Relaxed structures: Fm-3m Pt(100) on Im-3m Fe(100)

1 cell of Pt(100) on 1 of Fe(100), with [01-1] along [001]; the film is strained by +2.6% and +2.6% in the plane and −4.4% along its normal. The learned potential PET-MAD placed the film on the substrate, for up to three pairs of terminations. DFT then relaxed up to 6 Å on each side of the interface, with the rest of the substrate held and the rest of the film rigid, and the same atoms of each slab alone.

The interface (Fe9Pt6), relaxed in r2SCAN+rVV10:
15
Lattice="2.855 0 0 0 2.855 0 0 0 35.84" pbc="T T F"
Fe 0 0 6.665
Fe 1.427 1.427 8.093
Fe 0 0 9.52
Fe 1.427 1.427 10.948
Fe 0 0 12.375
Fe 1.427 1.427 13.803
Fe 2.853 0 15.237
Fe 1.424 1.427 16.656
Fe 2.85 2.854 18.088
Pt 1.422 1.427 19.676
Pt 2.847 2.854 21.667
Pt 1.419 1.427 23.556
Pt 2.846 2.854 25.413
Pt 1.42 1.426 27.289
Pt 2.849 0.001 29.119

The strained slab of Fm-3m Pt(100) alone (Pt6), relaxed in r2SCAN+rVV10:
6
Lattice="2.855 0 0 0 2.855 0 0 0 22.4" pbc="T T F"
Pt 1.425 1.426 6.566
Pt 2.852 2.854 8.406
Pt 1.423 1.427 10.272
Pt 2.85 2.854 12.138
Pt 1.425 1.426 14.015
Pt 2.854 0.001 15.844
